Relaxed structures from a DFT study of these cases:
- an O vacancy with added 2 H near the interface of amorphous HfO2 on amorphous InGaZn4O7
- an O vacancy near the interface of amorphous HfO2 on amorphous InGaZn4O7

They can include metastable forms and reference structures, such as a clean host or a free molecule. Learned potentials proposed many of the starting structures, and made any amorphous part.

A periodic cell (Ga11H2Hf40In11O156Zn44, charge +2), relaxed in r2SCAN:
264
Lattice="11 0 0 0 11 0 0 0 26.5684" pbc="T T T"
O 4.377 8.554 0.117
O 2.878 6.422 0.646
O 10.9 7.102 0.603
In 1.483 2.565 0.766
O 9.688 9.498 0.946
O 6.714 8.957 0.984
Zn 0.09 10.83 1.088
Zn 7.297 7.106 1.182
O 1.854 9.976 1.221
O 6.136 5.533 1.322
Zn 5.843 1.782 1.449
O 1.201 4.479 1.413
Zn 2.832 8.355 1.439
O 5.138 10.966 1.513
In 7.939 10.505 1.628
O 10.836 1.604 2.001
Zn 4.395 6.016 1.984
Zn 3.276 0.062 2.086
Zn 10.131 7.932 2.244
O 7.772 1.46 2.273
O 2.601 1.874 2.4
O 5.382 3.237 2.593
Zn 5.48 9.157 2.588
O 8.876 4.144 2.693
Zn 6.904 4.367 2.719
Ga 9.269 2.376 2.766
O 8.384 7.271 2.831
O 4.161 7.806 2.86
Zn 1.429 5.183 3.163
O 3.409 5.417 3.589
O 7 9.982 3.625
Zn 0.954 1.856 3.68
In 3.701 3.214 3.727
O 0.095 6.527 3.671
O 10.236 9.195 3.952
O 3.939 10.607 3.965
In 9.021 5.723 4.154
Zn 5.729 0.262 4.424
O 1.681 3.535 4.396
O 9.928 1.899 4.508
Zn 8.178 8.729 4.511
O 7.064 4.911 4.633
Ga 3.55 7.038 4.628
O 2.157 8.398 4.561
Zn 10.124 10.971 4.743
Ga 0.385 7.974 4.802
O 1.258 0.347 5.093
O 4.988 2.096 5.06
Ga 2.716 10.066 5.17
Zn 6.342 3.394 5.494
O 8.265 7.226 5.714
O 5.018 7.426 5.685
Zn 1.042 4.711 5.878
O 10.042 4.993 5.893
Zn 9.555 3.09 6.106
Zn 6.506 6.198 6.082
O 8.876 10.425 6.129
O 2.378 6.129 6.19
O 5.969 10.871 6.417
O 0.102 7.983 6.62
Ga 1.187 1.39 6.651
O 7.754 2.453 6.741
Zn 4.675 1.358 6.817
Zn 5.302 8.986 6.811
Ga 7.658 0.534 6.946
O 0.464 3.038 6.929
O 5.375 4.566 6.898
O 3.24 9.532 6.9
O 2.852 1.177 7.427
Zn 3.717 5.37 7.423
In 9.477 6.608 7.36
Zn 10.182 9.62 7.394
Zn 1.998 7.748 7.553
O 0.118 0.341 7.741
O 7.668 5.562 8.024
In 6.608 3.714 8.434
O 6.293 8.383 8.402
Ga 2.662 10.517 8.508
O 5.24 2.086 8.553
Zn 0.659 3.968 8.703
O 3.508 6.967 8.729
O 7.692 0.322 8.764
O 10.746 5.68 8.792
O 9.395 8.459 8.794
O 2.622 4.221 8.868
O 1.48 9.137 8.937
Zn 3.321 2.434 9.222
Ga 0.253 1.018 9.464
Zn 5.78 0.577 9.631
In 6.759 6.549 9.612
Zn 4.59 8.389 9.616
O 4.21 10.318 9.631
O 10.695 2.7 9.831
In 7.718 9.422 9.847
O 2.055 0.86 9.862
O 5.366 4.999 10.087
In 10.915 9.031 10.342
O 10.112 0.006 10.44
Zn 8.298 1.431 10.438
O 7.391 3.2 10.435
In 3.314 5.642 10.365
Ga 10.302 5.993 10.521
O 8.453 6.19 10.919
O 6.235 8.127 10.917
O 6.958 0.09 11.141
O 4.041 2.211 11.091
O 0.477 7.223 11.245
Zn 5.592 3.413 11.364
In 3.374 0.105 11.548
O 3.743 7.405 11.62
O 9.005 8.981 11.555
Zn 8.411 4.349 11.686
Zn 10.731 2.719 11.784
O 10.438 4.657 11.816
O 2.366 4.782 12.049
O 1.634 9.961 12.049
Zn 2.049 8.088 12.218
O 9.053 1.729 12.343
Zn 9.436 10.753 12.322
Zn 2.678 2.784 12.382
Zn 8.323 7.478 12.526
Ga 5.217 8.123 12.546
O 4.831 9.952 12.618
O 0.986 1.995 13.02
Zn 6.532 10.877 13.023
Zn 0.682 5.557 13.062
O 5.235 3.983 13.217
O 6.573 7.125 13.422
O 3.609 1.081 13.549
O 8.167 4.216 13.638
Zn 3.578 5.085 13.552
Zn 1.146 10.92 13.748
O 6.513 1.675 13.897
Ga 8.234 2.345 13.919
O 1.466 7.239 13.921
O 10.257 10.126 13.938
O 9.468 6.832 14.042
Zn 6.417 5.236 14.056
H 4.012 6.318 14.335
Zn 10.797 8.24 14.272
O 7.465 9.691 14.35
O 2.891 3.407 14.402
Zn 4.106 10.415 14.587
Hf 4.752 2.342 14.719
O 10.986 4.434 14.732
O 4.725 8.445 14.659
Hf 1.099 2.742 15.022
O 2.307 9.671 15.002
O 9.351 1.619 15.204
Hf 9.208 5.281 15.311
Hf 2.947 7.711 15.395
Hf 6.718 8.084 15.439
O 1.007 0.832 15.583
Hf 9.042 10.352 15.626
O 7.15 6.035 15.791
H 1.217 5.58 15.89
O 4.702 0.765 16.07
O 4.981 3.875 16.149
O 8.133 3.747 16.231
O 10.96 8.967 16.151
O 1.969 6.047 16.285
O 7.423 0.443 16.419
O 8.534 8.501 16.38
O 4.474 6.618 16.696
O 1.86 3.389 16.812
Hf 1.414 10.309 16.923
O 5.873 8.996 17.044
O 9.915 5.909 17.149
Hf 8.649 1.968 17.181
Hf 3.366 4.832 17.348
O 2.754 8.706 17.252
Hf 6.601 4.59 17.432
O 9.789 0.189 17.53
Hf 5.823 0.046 17.633
Hf 10.171 7.864 17.663
O 1.877 0.801 18.131
O 10.167 3.08 18.085
Hf 4.385 7.929 18.237
O 7.242 2.869 18.372
Hf 1.061 2.502 18.577
O 4.955 4.407 18.636
O 0.3 9.413 18.62
O 7.654 5.8 18.75
O 3.086 6.348 18.835
O 4.584 9.915 18.886
O 7.452 0.272 18.97
O 8.798 8.505 18.976
O 5.084 1.502 19.22
O 2.477 3.87 19.166
Hf 9.493 4.938 19.242
O 0.32 6.907 19.361
Hf 9.295 10.499 19.533
O 5.612 7.418 19.837
Hf 4.238 3.206 20.16
O 0.137 4.346 20.307
Hf 1.79 5.632 20.296
Hf 7.642 7.545 20.326
O 0.653 1.785 20.429
Hf 7.212 1.938 20.384
O 8.661 3.615 20.445
Hf 1.007 8.745 20.415
Hf 4.332 10.946 20.549
O 9.082 1.172 20.627
O 2.378 10.252 20.619
O 9.034 6.26 20.961
O 10.79 10.252 21.04
O 5.939 3.431 21.113
O 2.539 7.518 21.138
O 3.341 1.633 21.22
O 8.258 9.463 21.211
O 6.156 0.471 21.409
O 3.423 4.813 21.4
Hf 10.169 2.727 21.526
Hf 4.667 7.281 21.719
O 4.741 9.376 21.811
Hf 1.567 0.665 21.896
O 10.941 7.918 22.08
O 6.718 7.874 22.194
O 1.183 5.717 22.407
O 5.709 5.8 22.636
Hf 6.602 9.939 22.646
O 7.727 2.401 22.651
O 1.391 2.948 22.716
Hf 9.986 6.078 22.8
O 10.728 1.038 22.915
Hf 9.963 9.772 22.904
Hf 6.454 3.984 23.044
O 10.133 4.017 23.093
O 1.429 9.677 23.075
Hf 2.667 4.319 23.266
Hf 1.659 7.592 23.362
O 3.712 7.444 23.475
O 8.278 10.731 23.548
O 4.512 3.365 23.577
O 8.135 5.408 23.61
O 8.951 7.999 23.699
O 2.334 0.876 23.835
O 5.695 0.58 24.223
Hf 7.022 7.045 24.18
Hf 0.405 2.325 24.496
O 6.14 8.905 24.504
Hf 7.702 1.378 24.603
O 10.987 6.733 24.584
Hf 4.055 1.767 24.847
O 2.402 5.699 24.751
Zn 9.057 4.023 24.908
O 10.656 9.739 24.869
O 7.08 3.421 25.011
O 9.48 2.034 25.11
Hf 1.796 10.33 25.112
O 2.33 3.024 25.281
O 5.567 6.026 25.273
O 2.083 8.323 25.262
Hf 3.878 7.085 25.509
O 10.945 4.081 25.648
Hf 9.832 8.102 25.734
O 3.652 10.954 25.781
O 8.122 7.095 25.96
O 0.829 0.936 26.071
Hf 5.551 10.124 26.099
O 7.27 0.319 26.301
Zn 5.847 4.319 26.328
Hf 1.027 5.669 26.342
O 4.924 2.581 26.43

A periodic cell (Ga11H2Hf40In11O156Zn44), relaxed in r2SCAN:
264
Lattice="11 0 0 0 11 0 0 0 26.5684" pbc="T T T"
O 4.363 8.595 0.13
O 10.931 7.12 0.566
O 2.912 6.471 0.658
In 1.529 2.515 0.796
O 6.746 8.957 0.935
O 9.704 9.501 0.902
Zn 0.139 10.801 1.041
Zn 7.334 7.104 1.134
O 6.165 5.543 1.32
Zn 5.9 1.785 1.429
O 1.288 4.462 1.433
Zn 2.841 8.361 1.466
O 1.842 9.961 1.467
O 5.175 10.969 1.533
In 7.971 10.503 1.599
O 10.882 1.592 1.991
Zn 4.42 6.027 1.963
Zn 3.32 0.047 2.128
Zn 10.159 7.945 2.195
O 7.816 1.447 2.291
O 2.652 1.863 2.434
Zn 5.527 9.137 2.549
O 5.431 3.226 2.595
Ga 9.317 2.368 2.748
O 8.915 4.134 2.668
Zn 6.942 4.368 2.696
O 8.421 7.261 2.792
O 4.218 7.798 2.873
Zn 1.474 5.168 3.181
O 3.454 5.406 3.582
O 0.128 6.508 3.646
O 7.045 9.962 3.592
Zn 0.998 1.839 3.678
In 3.75 3.211 3.727
O 10.264 9.177 3.921
O 3.991 10.588 3.99
In 9.056 5.72 4.122
Zn 5.782 0.239 4.398
O 1.725 3.518 4.407
O 9.972 1.885 4.492
O 2.192 8.37 4.549
Zn 8.218 8.72 4.49
O 7.107 4.893 4.618
Ga 3.597 7.023 4.618
Zn 10.156 10.953 4.715
Ga 0.415 7.957 4.767
O 5.035 2.069 5.037
O 1.282 0.315 5.072
Ga 2.744 10.04 5.154
Zn 6.385 3.368 5.464
O 8.295 7.211 5.679
O 5.052 7.389 5.694
Zn 1.062 4.697 5.875
O 10.064 4.973 5.862
Zn 9.58 3.073 6.087
Zn 6.542 6.166 6.081
O 8.902 10.394 6.091
O 2.402 6.107 6.173
O 6.005 10.84 6.392
Ga 1.205 1.371 6.622
O 0.121 7.956 6.58
O 7.786 2.426 6.714
Zn 4.703 1.322 6.781
Zn 5.324 8.962 6.809
Ga 7.692 0.504 6.924
O 0.485 3.018 6.907
O 5.383 4.518 6.861
O 3.278 9.5 6.874
In 9.491 6.594 7.332
O 2.873 1.144 7.38
Zn 3.742 5.346 7.406
Zn 10.217 9.593 7.369
Zn 2.02 7.715 7.526
O 0.099 0.344 7.69
O 7.658 5.555 7.971
In 6.617 3.69 8.409
O 6.298 8.356 8.396
O 5.258 2.054 8.512
Ga 2.69 10.488 8.467
O 7.716 0.289 8.736
Zn 0.674 3.928 8.69
O 10.74 5.624 8.736
O 3.516 6.929 8.703
O 2.636 4.182 8.835
O 9.411 8.432 8.753
O 1.465 9.139 8.85
Zn 3.34 2.402 9.191
Ga 0.259 0.988 9.421
Zn 5.783 0.555 9.61
In 6.767 6.527 9.593
Zn 4.59 8.35 9.648
O 4.218 10.285 9.59
O 2.061 0.834 9.807
O 10.696 2.662 9.803
In 7.733 9.394 9.825
O 5.383 4.957 10.04
In 3.316 5.602 10.348
In 10.95 9.007 10.315
Zn 8.328 1.396 10.424
O 7.413 3.161 10.393
O 10.119 10.975 10.395
Ga 10.328 5.963 10.473
O 8.478 6.16 10.86
O 6.275 8.1 10.912
O 4.074 2.143 11.039
O 6.962 0.079 11.1
O 0.545 7.18 11.106
Zn 5.61 3.37 11.328
In 3.349 0.064 11.514
O 3.777 7.402 11.521
O 9.024 8.948 11.512
Zn 8.436 4.326 11.639
O 10.464 4.607 11.744
Zn 10.769 2.674 11.766
O 2.404 4.714 12.017
O 1.603 9.907 11.955
Zn 2.07 8.04 12.171
O 9.097 1.66 12.34
Zn 9.503 10.695 12.29
Zn 2.734 2.742 12.366
Zn 8.336 7.445 12.497
Ga 5.211 8.093 12.548
O 4.801 9.912 12.536
O 1.036 1.918 12.967
Zn 6.461 10.88 12.954
Zn 0.611 5.491 13.082
O 5.222 3.899 13.164
O 6.571 7.062 13.373
O 3.67 1.04 13.515
O 8.146 4.181 13.559
Zn 3.551 5.064 13.572
Zn 1.135 10.892 13.714
O 1.557 7.088 13.778
O 6.579 1.627 13.913
Ga 8.286 2.342 13.909
O 9.579 6.727 13.868
O 10.302 9.975 13.903
Zn 6.395 5.169 13.983
H 4.078 6.284 14.318
O 7.28 9.623 14.257
O 2.921 3.36 14.38
Zn 10.893 8.106 14.357
O 10.889 4.298 14.643
O 4.647 8.405 14.601
Zn 4.08 10.353 14.58
Hf 4.795 2.292 14.697
O 2.253 9.649 14.893
Hf 1.133 2.74 15
O 9.379 1.553 15.196
Hf 9.219 5.299 15.274
Hf 2.833 7.612 15.428
Hf 6.62 7.979 15.418
Hf 8.877 10.31 15.403
O 1.075 0.857 15.557
O 7.101 5.956 15.705
H 2.277 5.781 15.948
O 4.819 0.701 16.038
O 8.145 3.732 16.145
O 4.971 3.821 16.096
O 0.758 7.921 16.147
O 8.558 8.35 16.084
O 7.622 0.388 16.599
O 4.524 6.6 16.664
O 10.335 9.977 16.704
O 1.837 3.327 16.824
Hf 1.384 10.223 16.829
O 9.758 5.995 17.059
O 5.934 8.964 17.06
Hf 8.779 2.067 17.178
O 2.958 8.808 17.162
Hf 3.307 4.768 17.297
Hf 6.592 4.55 17.36
Hf 10.248 7.942 17.491
Hf 5.864 0.015 17.663
O 10.217 3.492 18.027
O 1.914 0.68 18.09
Hf 4.394 7.911 18.195
O 10.117 1.009 18.321
O 7.214 2.781 18.258
Hf 0.892 2.285 18.506
O 4.897 4.371 18.561
O 2.932 6.304 18.631
O 0.562 9.204 18.637
O 7.614 5.741 18.652
O 8.838 8.616 18.932
O 4.671 9.898 18.947
O 7.404 0.207 19.075
Hf 9.525 5.107 19.141
O 5.094 1.51 19.215
O 2.294 3.841 19.204
O 0.135 6.624 19.198
Hf 9.281 10.592 19.578
O 5.596 7.398 19.832
Hf 4.169 3.258 20.113
Hf 1.719 5.641 20.216
Hf 7.156 1.967 20.312
O 8.593 3.592 20.334
Hf 7.633 7.705 20.29
O 0.566 2.016 20.504
Hf 1.088 8.879 20.482
Hf 4.347 10.998 20.559
O 2.386 10.383 20.659
O 10.84 4.647 20.784
O 8.918 1.107 20.86
O 8.869 6.355 20.934
O 2.585 7.538 20.925
O 10.799 10.358 21.035
O 5.881 3.42 21.117
O 3.319 1.715 21.159
O 3.475 4.898 21.303
O 8.284 9.503 21.279
O 6.117 0.544 21.481
Hf 9.932 2.746 21.572
Hf 4.671 7.342 21.703
O 4.715 9.423 21.847
Hf 1.554 0.831 21.88
O 10.911 7.893 22.02
O 6.687 7.952 22.178
O 1.321 5.787 22.403
Hf 10.115 5.895 22.503
O 7.834 2.54 22.688
O 5.721 5.86 22.661
Hf 6.589 10.006 22.701
O 1.6 3.018 22.862
Hf 9.916 9.85 22.891
O 10.787 1.102 22.997
Hf 6.483 4.045 22.997
O 1.401 9.673 22.991
O 10.227 3.914 23.237
Hf 2.806 4.465 23.209
O 3.607 7.357 23.418
Hf 1.559 7.628 23.399
O 8.233 5.47 23.483
O 4.569 3.42 23.62
O 8.271 10.868 23.553
O 2.506 0.825 23.727
O 8.845 8.235 23.774
Hf 7.078 7.076 24.126
O 5.698 0.591 24.262
Hf 0.389 2.463 24.526
O 10.949 6.734 24.488
O 6.075 8.905 24.511
Hf 7.713 1.469 24.655
O 2.428 5.664 24.831
O 10.698 9.744 24.829
Hf 4.058 1.808 24.862
Zn 9.052 4.152 24.94
O 7.112 3.541 24.994
Hf 1.8 10.393 24.987
O 9.471 2.087 25.193
O 2.097 8.39 25.245
O 5.578 6.102 25.274
O 2.33 2.942 25.426
Hf 3.88 7.136 25.483
O 10.911 4.135 25.74
Hf 9.838 8.102 25.66
O 3.621 0.007 25.833
O 8.168 7.012 25.927
O 0.824 0.904 26.029
Hf 5.534 10.159 26.095
O 7.259 0.371 26.326
Zn 5.856 4.38 26.297
O 5.012 2.604 26.419
Hf 1.054 5.659 26.388

A periodic cell (Ga11H2Hf40In11O156Zn44, charge +1, net moment 1 μB), relaxed in r2SCAN:
264
Lattice="11 0 0 0 11 0 0 0 26.5684" pbc="T T T"
O 4.376 8.594 0.14
O 10.926 7.116 0.564
O 2.917 6.471 0.68
In 1.482 2.526 0.813
O 6.755 8.964 0.932
O 9.703 9.499 0.894
Zn 7.327 7.108 1.125
Zn 0.129 10.8 1.057
O 6.162 5.548 1.316
Zn 5.898 1.786 1.423
O 1.854 9.97 1.417
O 1.27 4.47 1.469
Zn 2.843 8.364 1.458
O 5.163 10.974 1.526
In 7.976 10.508 1.596
O 10.859 1.584 2.011
Zn 4.42 6.024 1.97
Zn 3.312 0.059 2.124
Zn 10.158 7.942 2.183
O 7.797 1.446 2.309
O 2.628 1.866 2.444
Zn 5.521 9.148 2.525
O 5.417 3.234 2.582
O 8.908 4.137 2.656
Zn 6.935 4.369 2.683
Ga 9.3 2.37 2.755
O 8.418 7.265 2.788
O 4.221 7.806 2.874
Zn 1.474 5.184 3.204
O 3.452 5.418 3.601
O 0.121 6.521 3.647
O 7.038 9.965 3.587
Zn 0.986 1.853 3.69
In 3.736 3.216 3.714
O 10.254 9.191 3.909
O 3.987 10.597 3.99
In 9.058 5.716 4.107
Zn 5.785 0.267 4.36
O 1.724 3.526 4.428
Zn 8.207 8.693 4.437
O 9.958 1.897 4.5
O 7.108 4.896 4.606
Ga 3.603 7.05 4.598
O 2.187 8.379 4.556
Zn 10.139 10.963 4.7
Ga 0.405 7.975 4.758
O 5.028 2.078 5.024
O 1.274 0.319 5.075
Ga 2.739 10.053 5.153
Zn 6.372 3.379 5.441
O 8.289 7.215 5.667
O 5.048 7.393 5.695
Zn 1.056 4.7 5.889
O 10.062 4.981 5.857
Zn 9.568 3.086 6.082
Zn 6.545 6.169 6.061
O 8.906 10.428 6.1
O 2.386 6.124 6.207
O 6.012 10.869 6.37
Ga 1.195 1.372 6.622
O 0.109 7.968 6.571
O 7.774 2.447 6.718
Zn 5.38 9.006 6.697
Zn 4.683 1.327 6.759
O 5.386 4.535 6.848
Ga 7.691 0.531 6.919
O 0.461 3.009 6.91
O 3.289 9.512 6.874
In 9.49 6.596 7.312
Zn 10.199 9.597 7.347
O 2.863 1.156 7.391
Zn 3.735 5.33 7.377
Zn 2.012 7.718 7.505
O 0.143 0.307 7.71
O 7.667 5.544 7.963
O 6.374 8.373 8.303
In 6.62 3.679 8.382
O 5.25 2.058 8.489
Ga 2.67 10.494 8.46
O 7.715 0.306 8.736
Zn 0.658 3.915 8.685
O 10.735 5.619 8.725
O 3.529 6.944 8.75
O 9.415 8.427 8.742
O 2.629 4.17 8.788
O 1.5 9.102 8.867
Zn 3.336 2.392 9.183
Ga 0.26 0.974 9.432
Zn 4.653 8.407 9.38
Zn 5.765 0.582 9.601
In 6.753 6.502 9.564
O 4.214 10.293 9.585
O 2.061 0.82 9.831
O 10.69 2.645 9.802
In 7.719 9.388 9.777
O 5.37 4.936 10.005
In 3.304 5.551 10.309
In 10.945 8.986 10.285
Zn 8.296 1.391 10.412
O 7.398 3.158 10.387
O 10.127 10.938 10.391
Ga 10.302 5.946 10.452
O 6.077 8.068 10.803
O 8.446 6.16 10.851
O 4.086 2.142 11.03
O 6.919 0.04 11.085
O 0.513 7.167 11.108
Zn 5.603 3.379 11.319
In 3.349 0.041 11.519
O 8.954 8.926 11.484
Zn 8.415 4.314 11.629
O 10.419 4.592 11.724
Zn 10.763 2.664 11.761
O 2.303 4.647 11.932
O 3.747 6.963 11.987
O 1.629 9.843 11.954
Zn 2.065 7.981 12.134
Zn 9.445 10.672 12.248
O 9.076 1.642 12.305
Zn 2.729 2.728 12.364
Zn 8.354 7.413 12.492
Ga 5.205 8.02 12.496
O 4.747 9.815 12.613
Zn 6.416 10.873 12.933
O 1.017 1.907 12.977
O 5.214 4.038 13.138
Zn 0.574 5.47 13.05
Zn 3.614 5.236 13.3
O 6.584 7.095 13.35
O 3.671 1.026 13.479
O 8.184 4.171 13.564
Zn 1.078 10.957 13.679
O 6.532 1.672 13.822
O 1.466 7.096 13.776
Ga 8.263 2.334 13.866
O 9.557 6.702 13.871
O 10.271 10.01 13.865
Zn 6.49 5.178 13.974
O 2.954 3.384 14.329
Zn 10.767 8.14 14.322
O 7.229 9.659 14.264
Zn 4.135 10.357 14.583
Hf 4.78 2.322 14.687
O 10.945 4.337 14.659
O 4.572 8.227 14.705
O 2.238 9.77 14.873
Hf 1.19 2.788 15.009
H 3.296 5.762 14.993
O 9.318 1.579 15.182
Hf 9.265 5.306 15.34
Hf 2.633 7.858 15.334
Hf 6.625 7.989 15.412
Hf 8.833 10.399 15.377
O 1.048 0.916 15.586
O 7.211 5.997 15.642
H 2.727 5.785 15.784
O 4.798 0.698 16.002
O 5.007 3.772 16.114
O 0.681 7.963 16.109
O 8.555 8.405 16.072
O 8.153 3.809 16.209
O 7.574 0.448 16.577
O 10.316 10.05 16.63
O 1.878 3.384 16.829
Hf 1.351 10.325 16.882
O 5.042 6.319 17.03
O 5.913 8.996 17.013
O 9.805 6.058 17.119
Hf 8.738 2.114 17.212
O 2.925 8.763 17.163
Hf 3.425 4.672 17.439
Hf 6.566 4.699 17.373
Hf 10.165 8.044 17.472
Hf 5.85 0.052 17.678
O 10.235 3.543 18.036
O 1.946 0.741 18.101
Hf 4.458 7.873 18.176
O 10.127 1.052 18.305
O 7.215 2.829 18.301
Hf 0.882 2.332 18.529
O 2.943 6.286 18.557
O 0.42 9.363 18.616
O 4.928 4.215 18.652
O 7.643 5.805 18.706
O 8.788 8.646 18.916
O 4.707 9.857 18.934
O 7.441 0.233 19.04
O 5.071 1.462 19.226
O 2.337 3.817 19.24
Hf 9.536 5.132 19.194
O 0.237 6.814 19.332
Hf 9.322 10.607 19.576
O 5.594 7.408 19.841
Hf 4.163 3.18 20.22
Hf 1.759 5.65 20.238
Hf 7.177 1.966 20.313
Hf 7.639 7.701 20.304
O 8.627 3.616 20.35
Hf 1.033 8.767 20.405
O 0.605 1.99 20.51
O 2.367 10.295 20.588
Hf 4.334 10.92 20.557
O 10.902 4.654 20.749
O 8.948 1.115 20.846
O 2.622 7.535 20.873
O 8.918 6.381 20.955
O 10.833 10.322 21.044
O 3.328 1.614 21.234
O 5.894 3.376 21.158
O 3.52 4.932 21.299
O 8.316 9.502 21.278
O 6.131 0.502 21.443
Hf 9.975 2.742 21.581
Hf 4.676 7.324 21.708
Hf 1.549 0.712 21.869
O 4.693 9.403 21.886
O 10.927 7.931 22.059
O 6.69 7.963 22.174
O 1.342 5.832 22.401
Hf 10.139 5.909 22.546
O 7.863 2.528 22.687
O 5.761 5.852 22.652
Hf 6.578 10.018 22.716
O 1.653 3.12 22.885
Hf 9.897 9.835 22.875
O 10.791 1.117 22.952
Hf 6.524 4.037 23.02
O 1.508 9.703 23.019
O 10.262 3.928 23.222
Hf 2.86 4.543 23.226
O 3.598 7.284 23.415
Hf 1.567 7.667 23.422
O 8.254 5.458 23.499
O 4.592 3.433 23.631
O 8.271 10.847 23.563
O 2.361 0.921 23.798
O 8.853 8.208 23.763
Hf 7.084 7.066 24.119
O 5.713 0.577 24.24
Hf 0.482 2.43 24.497
O 10.956 6.723 24.492
O 6.067 8.884 24.516
Hf 7.745 1.465 24.66
O 10.716 9.714 24.799
Hf 4.054 1.826 24.86
Zn 9.108 4.108 24.94
O 2.437 5.656 24.879
O 7.149 3.53 25.006
Hf 1.805 10.395 25.037
O 9.52 2.067 25.144
O 5.581 6.085 25.265
O 2.115 8.379 25.265
O 2.371 2.932 25.498
Hf 3.889 7.128 25.499
O 10.963 4.093 25.744
Hf 9.837 8.095 25.658
O 3.646 10.996 25.789
O 8.163 7.018 25.926
O 0.815 0.895 26.06
Hf 5.547 10.157 26.082
O 7.268 0.374 26.327
Zn 5.872 4.374 26.291
O 5.046 2.59 26.399
Hf 1.059 5.646 26.409
